Relaxed surfaces of CoAsTe (Pbca)

Miller indices refer to the conventional cell with roughly a = 6.0 Å, b = 6.1 Å, c = 11.9 Å. A slab's termination, or an adsorbate's site, needn't be the most stable one. Unless it was free, the lattice is the bulk crystal's, which may come from another functional.

A (001) slab (8 As, 8 Co and 8 Te atoms), relaxed in r2SCAN+rVV10:
24
Lattice="5.9624 0 0 0 6.0739 0 0 0 24.4688" pbc="T T F"
Te 0.761 2.945 7.222
Te 2.22 5.981 7.222
Co 2.979 2.093 8.085
Co 0.003 5.13 8.085
As 5.118 1.2 8.437
As 3.826 4.237 8.437
As 2.096 1.83 10.09
As 0.885 4.867 10.09
Co 0.052 0.884 10.689
Co 2.929 3.92 10.689
Te 3.716 0.164 11.389
Te 5.228 3.201 11.389
Te 0.735 0.164 13.08
Te 2.246 3.201 13.08
Co 3.033 0.884 13.78
Co 5.911 3.92 13.78
As 5.077 1.83 14.379
As 3.866 4.867 14.379
As 2.136 1.2 16.032
As 0.845 4.237 16.032
Co 5.96 2.093 16.383
Co 2.984 5.13 16.383
Te 3.742 2.945 17.247
Te 5.201 5.981 17.247
